Relaxed surfaces of Pt6Al3Ge2Si (P21)

Miller indices refer to the conventional cell with roughly a = 10.9 Å, b = 5.6 Å, c = 7.2 Å, beta = 120.4°. A slab's termination, or an adsorbate's site, needn't be the most stable one. Unless it was free, the lattice is the bulk crystal's, which may come from another functional.

A (100) slab (12 Al, 8 Ge, 24 Pt and 4 Si atoms), relaxed in r2SCAN:
48
Lattice="5.6196 0 0 0 7.1756 0 0 0 31.8997" pbc="T T F"
Ge 3.824 4.479 7.246
Al 4.622 0.931 7.426
Pt 0.046 5.945 8.062
Pt 2.798 2.414 8.187
Pt 2.867 6.568 8.212
Pt 5.567 3.017 8.37
Ge 1.067 0.867 9.071
Al 1.802 4.509 9.172
Al 4.523 6.246 10.202
Si 3.86 2.751 10.317
Pt 2.799 0.666 11.116
Pt 0.004 4.183 11.146
Pt 0 1.123 11.366
Pt 2.801 4.786 11.454
Al 1.766 2.679 12.315
Si 1.004 6.227 12.251
Ge 3.826 0.907 13.374
Al 4.589 4.451 13.37
Pt 0.031 2.338 14.217
Pt 2.78 5.965 14.197
Pt 0.005 6.527 14.46
Pt 2.835 2.966 14.576
Al 1.78 0.849 15.429
Ge 1.002 4.411 15.414
Al 4.589 2.63 16.471
Ge 3.812 6.242 16.486
Pt 0.025 0.512 17.324
Pt 2.815 4.127 17.44
Pt 2.841 1.14 17.683
Pt 5.59 4.688 17.703
Ge 1.016 2.572 18.526
Al 1.779 6.202 18.53
Al 4.575 0.799 19.584
Si 3.814 4.427 19.649
Pt 5.611 5.867 20.445
Pt 2.81 2.355 20.534
Pt 5.609 2.812 20.784
Pt 2.814 6.47 20.754
Si 1.05 0.728 21.582
Al 1.713 4.408 21.698
Al 4.612 6.145 22.727
Ge 3.877 2.612 22.828
Pt 2.757 0.461 23.529
Pt 5.608 1.064 23.713
Pt 0.057 4.086 23.688
Pt 2.855 4.709 23.838
Al 1.813 2.547 24.473
Ge 1.014 6.175 24.654

A (001) slab (12 Al, 8 Ge, 24 Pt and 4 Si atoms), relaxed in r2SCAN with the first 18 atoms held:
48
Lattice="5.6196 0 0 0 10.8251 0 0 0 25.7028" pbc="T T F"
Pt 0.027 1.821 10.97
Pt 0.034 5.396 10.984
Pt 0.002 9.001 10.963
Pt 2.843 1.812 11.692
Pt 2.837 5.386 11.706
Pt 2.812 9.031 11.714
Al 4.592 3.604 12.388
Al 4.59 7.21 12.353
Al 4.596 10.82 12.352
Si 1.007 9.015 13.315
Ge 0.999 1.786 13.356
Ge 1.007 5.391 13.377
Pt 2.785 7.25 14.092
Pt 2.835 0.059 14.163
Pt 2.814 3.529 14.172
Pt 0.005 7.282 14.71
Pt 0.025 10.752 14.719
Pt 5.594 3.561 14.789
Ge 1.053 9.042 6.829
Ge 1.084 1.686 7.305
Si 1.068 5.508 7.677
Pt 2.703 3.672 8.051
Pt 2.746 7.378 8.1
Pt 2.766 10.602 8.077
Pt 5.581 3.591 8.482
Pt 5.6 7.444 8.456
Pt 5.585 10.588 8.462
Ge 3.884 1.742 9.174
Ge 3.925 5.479 9.207
Si 3.83 9.014 9.421
Al 1.725 0.003 10.31
Al 1.759 3.59 10.32
Al 1.737 7.218 10.354
Si 3.875 1.784 15.482
Ge 3.868 5.423 15.468
Ge 3.879 9.02 15.498
Al 1.843 7.215 16.452
Al 1.704 3.673 16.64
Al 1.717 10.698 16.623
Pt 0.099 1.755 17.082
Pt 0.103 5.584 17.191
Pt 0.11 8.82 17.262
Pt 2.904 1.775 17.67
Pt 2.888 5.476 17.839
Pt 2.911 8.923 17.857
Al 4.589 3.64 18.122
Al 4.597 10.753 18.199
Al 4.541 7.181 18.602

A (20-1) slab (12 Al, 8 Ge, 24 Pt and 4 Si atoms), relaxed in r2SCAN with the first 19 atoms held:
48
Lattice="5.6196 0 0 0 12.9267 0 0 0 24.8837" pbc="T T F"
Pt 2.812 6.107 10.411
Al 4.592 11.919 10.586
Si 1.007 4.565 10.843
Pt 2.814 10.186 11.012
Pt 5.594 9.602 11.216
Ge 3.809 2.446 11.472
Al 1.78 7.943 11.741
Pt 0.034 0.841 11.913
Pt 2.837 0.146 12.105
Al 4.596 5.995 12.306
Ge 1.007 11.469 12.577
Pt 0.025 3.704 12.904
Pt 2.835 4.274 12.875
Ge 3.816 9.436 13.202
Al 1.786 1.983 13.473
Pt 0.027 7.833 13.674
Pt 2.843 7.137 13.866
Al 4.59 0.035 14.037
Ge 0.999 5.532 14.307
Al 4.562 10.818 7.414
Pt 2.746 9.169 7.874
Pt 5.518 8.671 8.017
Ge 3.838 1.542 8.146
Al 1.765 7.01 8.353
Pt 2.887 12.215 8.602
Pt 0.033 12.8 8.578
Al 4.61 4.954 8.998
Ge 1.094 10.557 9.06
Pt 2.737 3.381 9.44
Pt 5.588 2.769 9.518
Si 3.85 8.343 9.769
Al 1.776 1.081 9.955
Pt 0.022 6.783 10.207
Pt 2.827 11.303 14.657
Pt 0.022 10.716 14.842
Si 3.874 3.473 15.009
Al 1.797 8.978 15.209
Pt 0.037 1.845 15.434
Pt 2.88 1.211 15.513
Si 1.053 12.636 15.678
Al 4.583 6.953 15.815
Pt 2.773 5.28 16.304
Pt 5.545 4.671 16.359
Al 1.801 3.094 16.658
Ge 3.897 10.308 16.733
Pt 0.129 8.681 17.036
Pt 2.9 8.132 17.195
Ge 1.047 6.51 17.715

A (10-1) slab (12 Al, 8 Ge, 24 Pt and 4 Si atoms), relaxed in r2SCAN with the first 18 atoms held:
48
Lattice="5.6196 0 0 0 9.5211 0 0 0 27.8793" pbc="T T F"
Al 1.78 6.137 11.391
Ge 3.816 8.184 11.8
Pt 2.785 0.971 11.921
Pt 0.005 0.593 12.41
Si 1.007 2.816 12.481
Al 4.596 4.813 12.927
Pt 0.027 7.098 13.07
Pt 2.843 6.621 13.611
Al 1.782 8.894 13.714
Ge 3.809 1.383 14.165
Pt 2.835 3.681 14.343
Pt 0.025 3.219 14.679
Ge 0.999 5.517 14.856
Al 4.592 7.527 15.307
Pt 0.034 0.279 15.41
Pt 2.837 9.322 15.951
Al 1.786 2.087 16.094
Si 3.817 4.084 16.54
Ge 3.875 2.946 7.235
Pt 2.699 5.144 7.621
Ge 0.893 6.98 7.694
Pt 5.511 4.661 7.947
Al 4.642 8.762 8.275
Pt 0.023 1.554 8.386
Pt 2.877 1.123 8.686
Al 1.74 3.342 8.985
Pt 2.75 7.634 9.476
Si 3.863 5.462 9.597
Ge 1.09 0 10.088
Pt 5.554 7.182 10.131
Al 4.534 2.027 10.502
Pt 0.034 4.272 10.78
Pt 2.832 3.878 11.238
Pt 2.822 6.322 16.703
Pt 5.59 5.929 17.068
Ge 1.053 8.222 17.245
Pt 0.017 3.011 17.632
Al 4.543 0.75 17.674
Pt 2.834 2.523 18.345
Al 1.727 4.762 18.436
Ge 3.914 6.951 18.937
Pt 2.741 9.206 19.143
Pt 5.593 8.825 19.419
Si 0.98 1.503 19.499
Al 4.723 3.407 19.958
Pt 0.078 5.688 20.088
Pt 2.898 5.248 20.459
Al 1.738 7.415 20.562

A (100) slab (6 Al, 4 Ge, 12 Pt and 2 Si atoms), relaxed in RPBE:
24
Lattice="5.7115 0 0 0 7.273 0 0 0 22.6524" pbc="T T F"
Ge 3.933 4.472 7.128
Al 4.724 0.919 7.475
Pt 0.04 5.991 8.082
Pt 2.908 6.596 8.088
Pt 2.859 2.424 8.197
Pt 5.661 3.03 8.416
Ge 1.162 0.832 9.089
Al 1.855 4.547 9.159
Al 4.445 6.336 10.182
Si 3.907 2.753 10.367
Pt 5.686 4.294 11.177
Pt 2.796 0.708 11.331
Pt 5.652 1.086 11.321
Pt 2.83 4.772 11.476
Si 1.051 6.313 12.286
Al 1.589 2.73 12.471
Al 4.711 4.519 13.494
Ge 4.017 0.961 13.564
Pt 2.805 6.036 14.237
Pt 0.003 6.643 14.456
Pt 0.052 2.47 14.564
Pt 2.896 3.075 14.57
Al 1.869 0.874 15.177
Ge 1.077 4.595 15.524

A (100) slab with H added as an adsorbate (12 Al, 8 Ge, 1 H, 24 Pt and 4 Si atoms), relaxed in RPBE with the first 24 atoms held:
49
Lattice="5.7115 7.273 0 -5.7115 7.273 0 0 0 22.6524" pbc="T T F"
Ge -1.778 4.472 5.878
Ge -1.778 11.745 5.878
Al -0.987 8.192 6.225
Al 4.724 8.192 6.225
Pt 0.04 5.991 6.832
Pt -2.803 6.596 6.838
Pt 2.908 6.596 6.838
Pt 0.04 13.264 6.832
Pt -2.853 9.697 6.947
Pt 2.859 9.697 6.947
Pt -0.05 3.03 7.166
Pt -0.05 10.303 7.166
Ge -4.55 8.105 7.839
Ge 1.162 8.105 7.839
Al 1.855 4.547 7.909
Al 1.855 11.82 7.909
Al -1.267 6.336 8.932
Al 4.445 6.336 8.932
Si -1.805 2.753 9.117
Si -1.805 10.026 9.117
Pt -0.026 4.294 9.927
Pt -0.026 11.567 9.927
Pt -2.915 7.981 10.081
Pt 2.796 7.981 10.081
Pt -0.072 1.087 10.055
Pt -0.068 8.352 10.073
Pt -2.882 4.762 10.217
Pt 2.829 4.757 10.224
Si -4.642 6.326 11.036
Si 1.045 6.313 11.021
Al 1.576 2.705 11.221
Al 1.584 9.997 11.205
Al -1.006 4.506 12.25
Al -1.002 11.843 12.248
Ge 4.027 8.244 12.315
Ge -1.792 8.241 12.379
Pt -2.906 6.052 12.959
Pt 2.783 6.054 12.953
Pt -0.027 6.653 13.18
Pt 0.048 13.981 13.194
Pt 0.088 2.434 13.305
Pt 0.033 9.761 13.288
Pt -2.814 10.362 13.277
Pt 2.888 10.351 13.298
Al 1.847 8.159 13.881
Ge 1.074 4.584 14.208
Ge 1.084 11.897 14.2
Al -3.817 8.143 14.323
H -3.449 8.072 15.884

A (100) slab with H added as an adsorbate (12 Al, 8 Ge, 1 H, 24 Pt and 4 Si atoms), relaxed in RPBE with the first 24 atoms held:
49
Lattice="5.7115 7.273 0 -5.7115 7.273 0 0 0 22.6524" pbc="T T F"
Ge -1.778 4.472 5.878
Ge -1.778 11.745 5.878
Al -0.987 8.192 6.225
Al 4.724 8.192 6.225
Pt 0.04 5.991 6.832
Pt -2.803 6.596 6.838
Pt 2.908 6.596 6.838
Pt 0.04 13.264 6.832
Pt -2.853 9.697 6.947
Pt 2.859 9.697 6.947
Pt -0.05 3.03 7.166
Pt -0.05 10.303 7.166
Ge -4.55 8.105 7.839
Ge 1.162 8.105 7.839
Al 1.855 4.547 7.909
Al 1.855 11.82 7.909
Al -1.267 6.336 8.932
Al 4.445 6.336 8.932
Si -1.805 2.753 9.117
Si -1.805 10.026 9.117
Pt -0.026 4.294 9.927
Pt -0.026 11.567 9.927
Pt -2.915 7.981 10.081
Pt 2.796 7.981 10.081
Pt -0.061 1.098 10.078
Pt -0.06 8.364 10.074
Pt -2.881 4.777 10.227
Pt 2.83 4.787 10.222
Si -4.668 6.313 11.024
Si 1.046 6.32 10.993
Al 1.62 2.731 11.182
Al 1.59 10.005 11.209
Al -1.015 4.557 12.246
Al -1.017 11.831 12.239
Ge -1.731 8.268 12.319
Ge 3.987 8.255 12.318
Pt -2.916 6.065 12.984
Pt 2.8 6.076 13.018
Pt 0.001 6.699 13.147
Pt 0.054 2.483 13.242
Pt -0.003 13.952 13.192
Pt 0.045 9.765 13.292
Pt -2.824 10.372 13.306
Pt 2.886 10.381 13.304
Al -3.854 8.179 13.949
Al 1.864 8.179 13.948
Ge 1.058 4.615 14.191
Ge 1.065 11.894 14.241
H 0.826 4.739 15.73

A (100) slab (12 Al, 8 Ge, 24 Pt and 4 Si atoms), relaxed in RPBE with the first 24 atoms held:
48
Lattice="5.7115 7.273 0 -5.7115 7.273 0 0 0 22.6524" pbc="T T F"
Ge -1.778 4.472 5.878
Ge -1.778 11.745 5.878
Al -0.987 8.192 6.225
Al 4.724 8.192 6.225
Pt 0.04 5.991 6.832
Pt -2.803 6.596 6.838
Pt 2.908 6.596 6.838
Pt 0.04 13.264 6.832
Pt -2.853 9.697 6.947
Pt 2.859 9.697 6.947
Pt -0.05 3.03 7.166
Pt -0.05 10.303 7.166
Ge -4.55 8.105 7.839
Ge 1.162 8.105 7.839
Al 1.855 4.547 7.909
Al 1.855 11.82 7.909
Al -1.267 6.336 8.932
Al 4.445 6.336 8.932
Si -1.805 2.753 9.117
Si -1.805 10.026 9.117
Pt -0.026 4.294 9.927
Pt -0.026 11.567 9.927
Pt -2.915 7.981 10.081
Pt 2.796 7.981 10.081
Pt -0.061 1.09 10.073
Pt -0.061 8.362 10.074
Pt -2.88 4.771 10.226
Pt 2.832 4.771 10.226
Si -4.658 6.315 11.033
Si 1.054 6.314 11.033
Al 1.587 2.73 11.221
Al 1.589 10.003 11.22
Al -0.994 4.529 12.244
Al -0.994 11.804 12.244
Ge -1.688 8.241 12.312
Ge 4.023 8.241 12.312
Pt -2.897 6.045 12.991
Pt 2.814 6.044 12.989
Pt 0.01 6.65 13.205
Pt 0.01 13.925 13.204
Pt 0.056 2.481 13.324
Pt 0.056 9.754 13.321
Pt -2.808 10.356 13.314
Pt 2.903 10.356 13.314
Al -3.833 8.157 13.918
Al 1.877 8.157 13.918
Ge 1.093 4.602 14.264
Ge 1.092 11.876 14.264

A (100) slab with CO added as an adsorbate (12 Al, 1 C, 8 Ge, 1 O, 24 Pt and 4 Si atoms), relaxed in RPBE with the first 24 atoms held:
50
Lattice="5.7115 7.273 0 -5.7115 7.273 0 0 0 22.6524" pbc="T T F"
Ge -1.778 4.472 5.878
Ge -1.778 11.745 5.878
Al -0.987 8.192 6.225
Al 4.724 8.192 6.225
Pt 0.04 5.991 6.832
Pt -2.803 6.596 6.838
Pt 2.908 6.596 6.838
Pt 0.04 13.264 6.832
Pt -2.853 9.697 6.947
Pt 2.859 9.697 6.947
Pt -0.05 3.03 7.166
Pt -0.05 10.303 7.166
Ge -4.55 8.105 7.839
Ge 1.162 8.105 7.839
Al 1.855 4.547 7.909
Al 1.855 11.82 7.909
Al -1.267 6.336 8.932
Al 4.445 6.336 8.932
Si -1.805 2.753 9.117
Si -1.805 10.026 9.117
Pt -0.026 4.294 9.927
Pt -0.026 11.567 9.927
Pt -2.915 7.981 10.081
Pt 2.796 7.981 10.081
Pt -0.064 1.08 10.073
Pt -0.069 8.36 10.066
Pt -2.882 4.757 10.229
Pt 2.829 4.757 10.228
Si -4.662 6.311 11.033
Si 1.055 6.317 11.042
Al 1.581 2.726 11.217
Al 1.567 9.991 11.235
Al -0.997 4.561 12.242
Al -0.995 11.784 12.243
Ge -1.692 8.247 12.317
Ge 3.972 8.258 12.346
Pt 2.814 6.056 12.95
Pt -2.924 6.049 12.968
Pt 0.021 6.685 13.21
Pt -0.019 13.927 13.198
Pt 0.039 2.498 13.315
Pt 0.06 9.732 13.335
Pt -2.826 10.363 13.31
Pt 2.899 10.375 13.305
Al -3.857 8.163 13.899
Al 1.878 8.152 14.07
Ge 1.088 4.634 14.253
Ge 1.072 11.873 14.26
C 2.46 7.903 16.01
O 2.771 7.785 17.111

A (100) slab with CO added as an adsorbate (12 Al, 1 C, 8 Ge, 1 O, 24 Pt and 4 Si atoms), relaxed in RPBE with the first 24 atoms held:
50
Lattice="5.7115 7.273 0 -5.7115 7.273 0 0 0 22.6524" pbc="T T F"
Ge -1.778 4.472 5.878
Ge -1.778 11.745 5.878
Al -0.987 8.192 6.225
Al 4.724 8.192 6.225
Pt 0.04 5.991 6.832
Pt -2.803 6.596 6.838
Pt 2.908 6.596 6.838
Pt 0.04 13.264 6.832
Pt -2.853 9.697 6.947
Pt 2.859 9.697 6.947
Pt -0.05 3.03 7.166
Pt -0.05 10.303 7.166
Ge -4.55 8.105 7.839
Ge 1.162 8.105 7.839
Al 1.855 4.547 7.909
Al 1.855 11.82 7.909
Al -1.267 6.336 8.932
Al 4.445 6.336 8.932
Si -1.805 2.753 9.117
Si -1.805 10.026 9.117
Pt -0.026 4.294 9.927
Pt -0.026 11.567 9.927
Pt -2.915 7.981 10.081
Pt 2.796 7.981 10.081
Pt -0.063 1.092 10.087
Pt -0.047 8.355 10.076
Pt -2.89 4.78 10.232
Pt 2.845 4.77 10.23
Si 1.059 6.301 11.039
Al 1.6 2.734 11.193
Si -4.72 6.317 11.161
Al 1.606 10.015 11.189
Al -0.988 4.59 12.218
Ge 4.121 8.204 12.264
Ge -1.664 8.278 12.289
Al -0.955 11.865 12.258
Pt -2.95 6.058 12.936
Pt 2.813 6.051 12.944
Pt 0.011 6.689 13.207
Pt 0.076 2.536 13.285
Pt 0.096 9.783 13.281
Pt 2.976 10.327 13.262
Pt -2.799 10.396 13.277
Pt -0.065 13.93 13.675
Al -3.803 8.201 13.852
Al 1.907 8.168 13.856
Ge 1.092 4.638 14.294
Ge 1.241 11.788 14.297
C 5.062 6.908 15.498
O 4.68 7.056 16.581
